Relaxed structures from a DFT study of the bcc Mo(110) / 4 atomic planes of fcc Rh(111) / bcc Mo(110) junction

They can include metastable forms and reference structures, such as a clean host or a free molecule. Learned potentials proposed many of the starting structures, and made any amorphous part.

The stack (Mo50Rh24), relaxed in r2SCAN under constraints:
74
Lattice="5.2749 0 0 -1.3979 6.8057 0 0 0 42" pbc="T T F"
Mo 1.443 0.681 6.5
Mo 4.328 2.042 6.5
Mo 1.939 3.403 6.5
Mo -0.451 4.764 6.5
Mo 2.434 6.125 6.5
Mo 0 0 8.706
Mo 2.885 1.361 8.706
Mo 0.496 2.722 8.706
Mo 3.381 4.083 8.706
Mo 0.992 5.445 8.706
Mo 1.442 0.68 10.913
Mo 4.327 2.041 10.917
Mo 1.937 3.4 10.911
Mo -0.447 4.766 10.911
Mo 2.436 6.126 10.918
Mo 0.007 0.001 13.123
Mo 2.879 1.357 13.125
Mo 0.484 2.719 13.112
Mo 3.382 4.085 13.11
Mo 1.004 5.449 13.115
Mo 1.435 0.677 15.316
Mo 4.259 2.064 15.322
Mo 1.918 3.415 15.297
Mo -0.418 4.751 15.307
Mo 2.51 6.103 15.33
Rh 3.397 4.058 17.422
Rh 2.141 1.813 17.509
Rh -0.613 6.32 17.537
Rh 0.77 4.049 17.591
Rh 4.804 1.768 17.684
Rh 2.008 6.348 17.707
Rh 3.439 2.551 19.838
Rh 2.092 4.802 19.832
Rh 2.11 0.278 19.873
Rh 4.762 0.274 19.87
Rh 0.804 2.551 19.865
Rh -0.555 4.808 19.861
Rh 0.802 1.04 22.095
Rh 3.448 1.035 22.067
Rh -0.545 3.291 22.084
Rh 2.091 3.292 22.058
Rh 0.784 5.564 22.053
Rh 3.408 5.571 22.056
Rh 3.369 4.074 24.233
Rh -0.509 6.302 24.225
Rh 2.12 1.796 24.338
Rh 0.755 4.028 24.41
Rh 2.11 6.328 24.392
Rh 4.766 1.784 24.506
Mo 3.281 1.095 26.62
Mo 0.945 2.433 26.63
Mo 3.874 3.779 26.603
Mo 1.422 5.173 26.609
Mo -1.05 6.546 26.597
Mo 1.855 0.398 28.812
Mo 4.752 1.762 28.817
Mo 2.376 3.128 28.815
Mo -0.02 4.49 28.802
Mo 2.852 5.845 28.804
Mo 3.306 1.081 31.017
Mo 0.922 2.447 31.018
Mo 3.807 3.806 31.011
Mo 1.416 5.167 31.015
Mo -0.975 6.527 31.011
Mo 1.866 0.404 33.225
Mo 4.752 1.766 33.225
Mo 2.362 3.127 33.225
Mo -0.027 4.488 33.225
Mo 2.858 5.849 33.225
Mo 3.309 1.085 35.43
Mo 0.919 2.446 35.43
Mo 3.805 3.807 35.43
Mo 1.415 5.168 35.43
Mo -0.974 6.53 35.43

The stack (Mo50Rh24), relaxed in r2SCAN under constraints:
74
Lattice="5.2749 0 0 -1.3979 6.8057 0 0 0 42" pbc="T T F"
Mo 1.443 0.681 6.5
Mo 4.328 2.042 6.5
Mo 1.939 3.403 6.5
Mo -0.451 4.764 6.5
Mo 2.434 6.125 6.5
Mo 0 0 8.706
Mo 2.885 1.361 8.706
Mo 0.496 2.722 8.706
Mo 3.381 4.083 8.706
Mo 0.992 5.445 8.706
Mo 1.441 0.68 10.918
Mo 4.326 2.038 10.912
Mo 1.941 3.405 10.911
Mo -0.449 4.765 10.918
Mo 2.434 6.124 10.913
Mo 2.874 1.355 13.112
Mo 0.495 2.721 13.112
Mo 3.395 4.087 13.112
Mo 0.998 5.446 13.125
Mo 3.872 6.803 13.127
Mo 1.374 0.706 15.333
Mo 4.298 2.051 15.306
Mo 1.964 3.385 15.297
Mo -0.374 4.746 15.333
Mo 2.437 6.123 15.31
Rh 0.496 2.7 17.413
Rh 4.506 0.442 17.515
Rh 1.752 4.95 17.5
Rh 3.115 2.707 17.601
Rh 1.876 0.408 17.723
Rh -0.911 4.984 17.705
Rh 1.807 1.948 19.846
Rh 0.464 4.199 19.842
Rh 4.455 1.943 19.85
Rh 3.091 4.201 19.872
Rh -0.869 6.482 19.875
Rh 1.787 6.47 19.875
Rh 0.477 1.191 22.059
Rh 3.133 1.18 22.059
Rh 1.8 3.462 22.092
Rh 4.448 3.46 22.061
Rh 0.457 5.713 22.087
Rh 3.084 5.718 22.083
Rh 1.786 0.448 24.21
Rh 3.176 2.677 24.231
Rh -0.852 4.955 24.332
Rh 4.431 0.413 24.418
Rh 0.513 2.71 24.435
Rh 1.766 4.961 24.521
Mo 2.282 0.148 26.6
Mo -0.179 1.539 26.624
Mo 2.632 2.915 26.601
Mo 0.294 4.276 26.637
Mo 3.236 5.611 26.628
Mo 3.662 0.856 28.807
Mo 1.261 2.213 28.81
Mo 4.138 3.572 28.822
Mo 1.764 4.938 28.822
Mo -0.615 6.304 28.822
Mo 2.214 0.176 31.017
Mo -0.176 1.537 31.023
Mo 2.707 2.897 31.017
Mo 0.317 4.257 31.024
Mo 3.207 5.624 31.024
Mo 3.655 0.858 33.231
Mo 1.265 2.219 33.231
Mo 4.151 3.58 33.231
Mo 1.761 4.941 33.231
Mo -0.629 6.303 33.231
Mo 2.212 0.177 35.437
Mo -0.177 1.539 35.437
Mo 2.708 2.9 35.437
Mo 0.318 4.261 35.437
Mo 3.204 5.622 35.437

The stack (Mo50Rh24), relaxed in r2SCAN under constraints:
74
Lattice="5.2749 0 0 -1.3979 6.8057 0 0 0 42" pbc="T T F"
Mo 1.443 0.681 6.5
Mo 4.328 2.042 6.5
Mo 1.939 3.403 6.5
Mo -0.451 4.764 6.5
Mo 2.434 6.125 6.5
Mo 0 0 8.706
Mo 2.885 1.361 8.706
Mo 0.496 2.722 8.706
Mo 3.381 4.083 8.706
Mo 0.992 5.445 8.706
Mo 1.444 0.682 10.917
Mo 4.328 2.042 10.913
Mo 1.937 3.403 10.917
Mo -0.455 4.762 10.911
Mo 2.436 6.128 10.911
Mo 0.013 0.005 13.113
Mo 2.891 1.366 13.124
Mo 0.489 2.721 13.124
Mo 3.369 4.081 13.114
Mo 0.991 5.445 13.11
Mo 1.512 0.659 15.325
Mo 4.327 2.049 15.318
Mo 1.865 3.425 15.327
Mo -0.478 4.776 15.306
Mo 2.459 6.114 15.295
Rh 1.022 5.434 17.42
Rh 3.685 0.875 17.519
Rh -0.237 3.176 17.531
Rh 3.646 5.448 17.588
Rh 1.021 0.915 17.696
Rh 2.417 3.143 17.697
Rh 2.383 0.135 19.843
Rh 2.33 4.688 19.829
Rh 5.017 0.136 19.869
Rh 1.06 2.414 19.87
Rh 3.712 2.409 19.873
Rh -0.298 4.685 19.857
Rh -0.255 1.646 22.094
Rh 2.373 1.651 22.066
Rh 1.016 3.923 22.054
Rh 3.638 3.928 22.052
Rh -0.307 6.2 22.087
Rh 2.333 6.199 22.06
Rh -0.341 3.191 24.22
Rh 1.057 5.418 24.239
Rh 3.699 0.891 24.336
Rh 2.314 3.163 24.39
Rh 3.669 5.462 24.415
Rh 1.051 0.902 24.504
Mo 4.858 0.253 26.63
Mo 2.521 1.589 26.62
Mo 0.176 2.941 26.596
Mo 2.98 4.319 26.61
Mo 0.527 5.709 26.604
Mo 1.049 0.921 28.817
Mo 3.945 2.285 28.812
Mo 1.55 3.643 28.804
Mo -0.852 4.999 28.802
Mo 2.027 6.361 28.815
Mo 4.878 0.235 31.018
Mo 2.495 1.602 31.018
Mo 0.103 2.961 31.011
Mo 2.986 4.321 31.016
Mo 0.596 5.682 31.012
Mo 1.049 0.917 33.225
Mo 3.934 2.278 33.225
Mo 1.545 3.639 33.225
Mo -0.845 5.001 33.225
Mo 2.04 6.362 33.225
Mo 4.881 0.237 35.43
Mo 2.491 1.598 35.43
Mo 0.102 2.959 35.43
Mo 2.987 4.32 35.43
Mo 0.598 5.681 35.43

The stack (Mo50Rh24), relaxed in r2SCAN under constraints:
74
Lattice="5.2749 0 0 -1.3979 6.8057 0 0 0 42" pbc="T T F"
Mo 1.443 0.681 6.5
Mo 4.328 2.042 6.5
Mo 1.939 3.403 6.5
Mo -0.451 4.764 6.5
Mo 2.434 6.125 6.5
Mo 0 0 8.706
Mo 2.885 1.361 8.706
Mo 0.496 2.722 8.706
Mo 3.381 4.083 8.706
Mo 0.992 5.445 8.706
Mo 1.441 0.678 10.91
Mo 4.331 2.045 10.911
Mo 1.94 3.403 10.917
Mo -0.451 4.764 10.913
Mo 2.433 6.123 10.918
Mo 2.887 1.36 13.111
Mo 0.509 2.726 13.112
Mo 3.387 4.085 13.126
Mo 0.986 5.44 13.123
Mo 3.863 6.801 13.112
Mo 1.414 0.692 15.296
Mo 4.359 2.029 15.306
Mo 2.013 3.376 15.332
Mo -0.451 4.762 15.311
Mo 2.359 6.146 15.334
Rh 2.882 1.375 17.409
Rh 4.146 3.634 17.51
Rh 0.228 5.932 17.497
Rh 0.262 1.372 17.586
Rh 1.496 3.67 17.702
Rh 2.897 5.894 17.694
Rh 1.527 6.689 19.829
Rh 1.564 2.136 19.853
Rh 4.197 2.14 19.86
Rh 0.193 4.406 19.882
Rh 2.846 4.402 19.889
Rh -1.105 6.692 19.872
Rh 0.262 1.397 22.095
Rh 2.909 1.395 22.061
Rh 4.184 3.649 22.105
Rh 1.534 3.656 22.097
Rh 0.196 5.92 22.06
Rh 2.811 5.927 22.068
Rh 1.627 0.615 24.216
Rh 4.115 5.195 24.229
Rh 2.883 2.886 24.341
Rh 4.238 0.649 24.424
Rh 1.485 5.154 24.425
Rh 0.23 2.895 24.522
Mo 1.134 0.84 26.602
Mo 4.066 2.194 26.642
Mo 1.731 3.53 26.632
Mo -0.612 4.877 26.609
Mo 2.206 6.26 26.625
Mo 5.037 0.137 28.815
Mo 2.639 1.495 28.825
Mo 0.265 2.861 28.827
Mo 3.161 4.227 28.826
Mo 0.766 5.587 28.812
Mo 1.208 0.82 31.021
Mo 4.093 2.179 31.028
Mo 1.709 3.546 31.028
Mo -0.682 4.904 31.022
Mo 2.203 6.266 31.027
Mo 5.043 0.142 33.235
Mo 2.653 1.503 33.235
Mo 0.264 2.864 33.235
Mo 3.149 4.225 33.235
Mo 0.759 5.586 33.235
Mo 1.21 0.822 35.441
Mo 4.096 2.184 35.441
Mo 1.706 3.545 35.441
Mo -0.683 4.906 35.441
Mo 2.202 6.267 35.441

The stack (Mo50Rh24), relaxed in r2SCAN under constraints:
74
Lattice="5.2749 0 0 -1.3979 6.8057 0 0 0 42" pbc="T T F"
Mo 1.443 0.681 6.5
Mo 4.328 2.042 6.5
Mo 1.939 3.403 6.5
Mo -0.451 4.764 6.5
Mo 2.434 6.125 6.5
Mo 0 0 8.706
Mo 2.885 1.361 8.706
Mo 0.496 2.722 8.706
Mo 3.381 4.083 8.706
Mo 0.992 5.445 8.706
Mo 1.441 0.678 10.91
Mo 4.33 2.045 10.911
Mo 1.94 3.403 10.917
Mo -0.451 4.764 10.913
Mo 2.432 6.124 10.918
Mo 2.885 1.362 13.112
Mo 0.507 2.727 13.112
Mo 3.386 4.085 13.126
Mo 0.985 5.441 13.123
Mo 3.861 6.802 13.11
Mo 1.414 0.693 15.293
Mo 4.361 2.028 15.308
Mo 2.013 3.377 15.338
Mo -0.457 4.764 15.305
Mo 2.358 6.15 15.334
Rh 2.883 1.368 17.407
Rh 4.151 3.626 17.503
Rh 0.233 5.923 17.488
Rh 0.26 1.363 17.59
Rh 1.502 3.659 17.717
Rh 2.9 5.884 17.698
Rh 1.576 2.113 19.844
Rh 1.546 6.674 19.827
Rh 4.204 2.123 19.868
Rh 0.196 4.393 19.885
Rh 2.856 4.384 19.881
Rh -1.082 6.671 19.857
Rh 0.256 1.384 22.096
Rh 2.903 1.375 22.073
Rh 1.516 3.631 22.086
Rh 4.163 3.629 22.117
Rh 0.237 5.91 22.058
Rh 2.852 5.918 22.062
Rh 2.808 4.418 24.247
Rh -1.069 6.644 24.222
Rh 1.574 2.133 24.352
Rh 1.558 6.678 24.437
Rh 4.226 2.13 24.534
Rh 0.2 4.381 24.457
Mo 5.108 0.122 26.604
Mo 2.759 1.469 26.635
Mo 0.431 2.805 26.649
Mo 3.365 4.155 26.609
Mo 0.905 5.538 26.638
Mo 1.338 0.77 28.831
Mo 4.236 2.135 28.831
Mo 1.862 3.5 28.833
Mo -0.537 4.862 28.821
Mo 2.337 6.218 28.818
Mo 5.182 0.093 31.028
Mo 2.792 1.45 31.034
Mo 0.406 2.817 31.035
Mo 3.292 4.177 31.027
Mo 0.9 5.537 31.033
Mo 1.352 0.772 33.241
Mo 4.237 2.133 33.241
Mo 1.848 3.495 33.241
Mo -0.542 4.856 33.241
Mo 2.343 6.217 33.241
Mo 5.184 0.092 35.447
Mo 2.794 1.453 35.447
Mo 0.405 2.814 35.447
Mo 3.29 4.175 35.447
Mo 0.901 5.536 35.447

One of the parted halves (Mo25Rh24), relaxed in r2SCAN with the first 10 atoms held:
49
Lattice="5.2749 0 0 -1.3979 6.8057 0 0 0 42" pbc="T T F"
Mo 1.443 0.681 6.5
Mo 4.328 2.042 6.5
Mo 1.939 3.403 6.5
Mo -0.451 4.764 6.5
Mo 2.434 6.125 6.5
Mo 0 0 8.706
Mo 2.885 1.361 8.706
Mo 0.496 2.722 8.706
Mo 3.381 4.083 8.706
Mo 0.992 5.445 8.706
Mo 1.441 0.68 10.917
Mo 4.326 2.039 10.912
Mo 1.941 3.405 10.912
Mo -0.449 4.765 10.918
Mo 2.434 6.125 10.914
Mo 2.874 1.357 13.114
Mo 0.495 2.723 13.111
Mo 3.394 4.086 13.114
Mo 0.999 5.447 13.123
Mo 3.872 6.803 13.127
Mo 1.377 0.706 15.326
Mo 4.3 2.053 15.309
Mo 1.962 3.388 15.301
Mo -0.382 4.747 15.332
Mo 2.437 6.124 15.312
Rh 0.5 2.697 17.427
Rh 4.511 0.439 17.524
Rh 1.758 4.942 17.508
Rh 3.121 2.697 17.591
Rh 1.882 0.4 17.707
Rh -0.906 4.977 17.701
Rh 1.814 1.936 19.859
Rh 4.459 1.935 19.866
Rh 0.456 4.198 19.852
Rh 3.091 4.196 19.879
Rh -0.862 6.474 19.886
Rh 1.788 6.471 19.882
Rh 0.499 1.185 22.072
Rh 3.138 1.183 22.068
Rh 1.786 3.449 22.07
Rh 4.428 3.448 22.068
Rh 0.454 5.712 22.073
Rh 3.088 5.715 22.084
Rh 1.824 0.427 24.245
Rh 4.46 0.427 24.252
Rh 0.48 2.698 24.258
Rh 3.119 2.693 24.251
Rh -0.861 4.961 24.255
Rh 1.773 4.963 24.26

One of the parted halves (Mo25), relaxed in r2SCAN with the first 10 atoms held:
25
Lattice="5.2749 0 0 -1.3979 6.8057 0 0 0 42" pbc="T T F"
Mo 3.655 0.858 33.231
Mo 1.265 2.219 33.231
Mo 4.151 3.58 33.231
Mo 1.761 4.941 33.231
Mo -0.629 6.303 33.231
Mo 2.212 0.177 35.437
Mo -0.177 1.539 35.437
Mo 2.708 2.9 35.437
Mo 0.318 4.261 35.437
Mo 3.204 5.622 35.437
Mo 2.212 0.176 26.707
Mo -0.177 1.538 26.708
Mo 2.707 2.9 26.709
Mo 0.318 4.263 26.707
Mo 3.204 5.622 26.707
Mo 3.656 0.858 28.796
Mo 1.266 2.219 28.796
Mo 4.15 3.581 28.796
Mo 1.761 4.942 28.796
Mo -0.628 6.303 28.796
Mo 2.212 0.177 31.021
Mo -0.177 1.539 31.021
Mo 2.708 2.9 31.021
Mo 0.319 4.261 31.021
Mo 3.204 5.622 31.021
